Relaxed crystal structures

Ba3InAs3 (Pnma), relaxed in r2SCAN+rVV10:
{"group": "Pnma", "cell": {"a": 13.984, "b": 4.618, "c": 14.429}, "sites": [["Ba", "4c", 0.2772, 0.25, 0.3002], ["Ba", "4c", 0.5805, 0.25, 0.392], ["Ba", "4c", 0.3641, 0.25, 1.0013], ["In", "4c", 0.5548, 0.25, 0.7969], ["As", "4c", 0.5871, 0.25, 0.6147], ["As", "4c", 0.7337, 0.25, 0.872], ["As", "4c", 0.042, 0.25, 0.3508]]}

Rb2NaInAs2 (Ibam), relaxed in r2SCAN+rVV10:
{"group": "Ibam", "cell": {"a": 6.847, "b": 15.727, "c": 6.816}, "sites": [["Rb", "8j", 0.7345, 0.1748, 0], ["Na", "4b", 0.5, 0, 0.25], ["In", "4a", 0, 0, 0.25], ["As", "8j", 0.2178, 0.0966, 0]]}

Rb3InSb2 (Ibam), relaxed in r2SCAN+rVV10:
{"group": "Ibam", "cell": {"a": 8.617, "b": 15.709, "c": 7.529}, "sites": [["Rb", "8j", 0.7919, 0.1736, 0], ["Rb", "4b", 0.5, 0, 0.25], ["In", "4a", 0, 0, 0.25], ["Sb", "8j", 0.1881, 0.0978, 0]]}

InGa2AlAs4 (I-42m), relaxed in r2SCAN+rVV10:
{"group": "I-42m", "cell": {"a": 5.755, "c": 11.523}, "sites": [["Al", "2a", 0, 0, 0], ["In", "2b", 0, 0, 0.5], ["Ga", "4d", 0, 0.5, 0.25], ["As", "8i", 0.2374, 0.2374, 0.1299]]}

InGa2AlAs4 (Pmn21), relaxed in r2SCAN+rVV10:
{"group": "Pmn2_1", "cell": {"a": 8.108, "b": 7.031, "c": 6.691}, "sites": [["Ga", "4b", 0.2508, 0.3361, 0], ["In", "2a", 0, 0.8348, 0.0014], ["Al", "2a", 0, 0.1721, 0.5003], ["As", "2a", 0, 0.8378, 0.3944], ["As", "2a", 0, 0.1856, 0.8675], ["As", "4b", 0.2383, 0.3404, 0.3672]]}

InAl3Sb4 (Pmn21), relaxed in r2SCAN+rVV10:
{"group": "Pmn2_1", "cell": {"a": 8.8, "b": 7.617, "c": 7.256}, "sites": [["Al", "4b", 0.2506, 0.3346, 0], ["In", "2a", 0, 0.834, 0.0019], ["Al", "2a", 0, 0.1708, 0.5007], ["Sb", "2a", 0, 0.8371, 0.3911], ["Sb", "2a", 0, 0.1816, 0.8689], ["Sb", "4b", 0.2403, 0.3394, 0.3683]]}

InGa4As5 (P21), relaxed in r2SCAN+rVV10:
{"group": "P2_1", "cell": {"a": 6.992, "b": 6.659, "c": 10.688, "beta": 109.11}, "sites": [["In", "2a", 0.2658, 0, 0.2001], ["Ga", "2a", 0.4664, -0.0011, 0.6022], ["Ga", "2a", 0.6645, -0.0003, 0.0009], ["Ga", "2a", 0.8675, -0.0017, 0.4033], ["Ga", "2a", 0.07, -0.0007, 0.794], ["As", "2a", 0.2619, 0.3941, 0.198], ["As", "2a", 0.4537, 0.3672, 0.5879], ["As", "2a", 0.6667, 0.3673, 0.0124], ["As", "2a", 0.8645, 0.3691, 0.4025], ["As", "2a", 0.0859, 0.3676, 0.7984]]}

In2Ga7AlAs10 (P1), relaxed in r2SCAN+rVV10:
{"group": "P1", "cell": {"a": 6.993, "b": 6.661, "c": 10.692, "alpha": 89.99, "beta": 109.08, "gamma": 90.01}, "sites": [["In", "1a", 0.2658, 0, 0.2001], ["In", "1a", 0.7344, 0.5005, 0.8005], ["Ga", "1a", 0.4668, 0.999, 0.602], ["Ga", "1a", 0.5339, 0.4992, 0.3982], ["Al", "1a", 0.6647, 0.9996, 0.0011], ["Ga", "1a", 0.3354, 0.5001, 0.9994], ["Ga", "1a", 0.8684, 0.9986, 0.404], ["Ga", "1a", 0.1328, 0.4985, 0.5971], ["Ga", "1a", 0.0699, 0.9993, 0.794], ["Ga", "1a", 0.9307, 0.5001, 0.2066], ["As", "1a", 0.2623, 0.3941, 0.1985], ["As", "1a", 0.7382, 0.8947, 0.802], ["As", "1a", 0.4541, 0.3674, 0.5884], ["As", "1a", 0.5465, 0.8675, 0.4119], ["As", "1a", 0.6671, 0.3674, 0.0132], ["As", "1a", 0.333, 0.8675, 0.9875], ["As", "1a", 0.8649, 0.3694, 0.403], ["As", "1a", 0.1361, 0.8693, 0.5979], ["As", "1a", 0.086, 0.3678, 0.7988], ["As", "1a", 0.9141, 0.8679, 0.2021]]}

In2Ga7AlAs10 (P1), relaxed in r2SCAN+rVV10:
{"group": "P1", "cell": {"a": 9.058, "b": 9.061, "c": 5.736, "alpha": 90.01, "beta": 90, "gamma": 90.04}, "sites": [["In", "1a", 0, 0, 0], ["In", "1a", 0.4997, 0.4996, 0.4997], ["Al", "1a", 0.1964, 0.3999, 0.0008], ["Ga", "1a", 0.4004, 0.8036, -0.0007], ["Ga", "1a", 0.5998, 0.1959, -0.0018], ["Ga", "1a", 0.8035, 0.5996, 0.0002], ["Ga", "1a", 0.6961, 0.8999, 0.5005], ["Ga", "1a", 0.8996, 0.3034, 0.4988], ["Ga", "1a", 0.0994, 0.6963, 0.4992], ["Ga", "1a", 0.3036, 0.0988, 0.5005], ["As", "1a", 0.1057, 0.2091, 0.2667], ["As", "1a", 0.8942, 0.7909, 0.2658], ["As", "1a", 0.7909, 0.1053, 0.7335], ["As", "1a", 0.209, 0.8939, 0.7342], ["As", "1a", 0.6055, 0.7087, 0.766], ["As", "1a", 0.394, 0.2901, 0.766], ["As", "1a", 0.2906, 0.6057, 0.2334], ["As", "1a", 0.7087, 0.3941, 0.2331], ["As", "1a", 0.5, -0.0002, 0.2495], ["As", "1a", -0.0002, 0.4995, 0.7497]]}
